Relaxed crystal structures

Mg2SbN3 (Cmcm), relaxed in r2SCAN+rVV10:
{"group": "Cmcm", "cell": {"a": 10.904, "b": 6.243, "c": 4.442}, "sites": [["Mg", "8g", 0.1734, 0.1618, 0.25], ["Sb", "4c", 0, 0.6823, 0.25], ["N", "4c", 0, 0.3556, 0.25], ["N", "8g", 0.1594, 0.826, 0.25]]}

LiAlSbN3 (P21), relaxed in r2SCAN+rVV10:
{"group": "P2_1", "cell": {"a": 5.736, "b": 5.202, "c": 5.68, "beta": 120.34}, "sites": [["Li", "2a", 0.6486, 0, 0.16], ["Al", "2a", 0.3449, 0.0054, 0.5074], ["Sb", "2a", -0.0038, 0.4977, 0.1835], ["N", "2a", 0.3459, 0.3646, 0.4746], ["N", "2a", 0.6843, 0.3943, 0.2023], ["N", "2a", 0.0395, 0.884, 0.175]]}

MgZnSbN3 (P21), relaxed in r2SCAN+rVV10:
{"group": "P2_1", "cell": {"a": 5.81, "b": 5.371, "c": 5.806, "beta": 119.77}, "sites": [["Mg", "2a", 0.657, 0, 0.1677], ["Zn", "2a", 0.3421, 0.0041, 0.5097], ["Sb", "2a", 0.0038, 0.4939, 0.1781], ["N", "2a", 0.3305, 0.3815, 0.4895], ["N", "2a", 0.6794, 0.3856, 0.1708], ["N", "2a", 0.0019, 0.8731, 0.1573]]}

Mg2SbN3 (Cmcm), relaxed in r2SCAN+rVV10:
{"group": "Cmcm", "cell": {"a": 3.558, "b": 19.192, "c": 4.347}, "sites": [["Mg", "4c", 0, 0.2252, 0.25], ["Mg", "4c", 0, 0.5533, 0.25], ["Sb", "4c", 0, 0.8848, 0.25], ["N", "4c", 0, 0.1091, 0.25], ["N", "4c", 0, 0.4415, 0.25], ["N", "4c", 0, 0.7836, 0.25]]}

Mg2SbN3 (Cmc21), relaxed in r2SCAN+rVV10:
{"group": "Cmc2_1", "cell": {"a": 3.349, "b": 17.719, "c": 5.42}, "sites": [["Mg", "4a", 0, 0.222, 0], ["Mg", "4a", 0, 0.5568, 0.995], ["Sb", "4a", 0, 0.8841, 0.0104], ["N", "4a", 0, 0.2182, 0.3846], ["N", "4a", 0, 0.8899, 0.372], ["N", "4a", 0, 0.5582, 0.3869]]}

LiSbN2 (Pmc21), relaxed in r2SCAN+rVV10:
{"group": "Pmc2_1", "cell": {"a": 3.249, "b": 5.907, "c": 5.336}, "sites": [["Li", "2b", 0.5, 0.666, 0], ["Sb", "2a", 0, 0.1677, 0.0042], ["N", "2a", 0, 0.1489, 0.3763], ["N", "2b", 0.5, 0.6656, 0.3885]]}

MgBeSbN3 (P21), relaxed in r2SCAN+rVV10:
{"group": "P2_1", "cell": {"a": 5.531, "b": 5.088, "c": 5.557, "beta": 119.16}, "sites": [["Mg", "2a", 0.6454, 0, 0.1705], ["Be", "2a", 0.3467, 0.0134, 0.5031], ["Sb", "2a", 0.0195, 0.5013, 0.1953], ["N", "2a", 0.3673, 0.3583, 0.4877], ["N", "2a", 0.684, 0.4089, 0.2113], ["N", "2a", 0.0308, 0.9001, 0.1818]]}
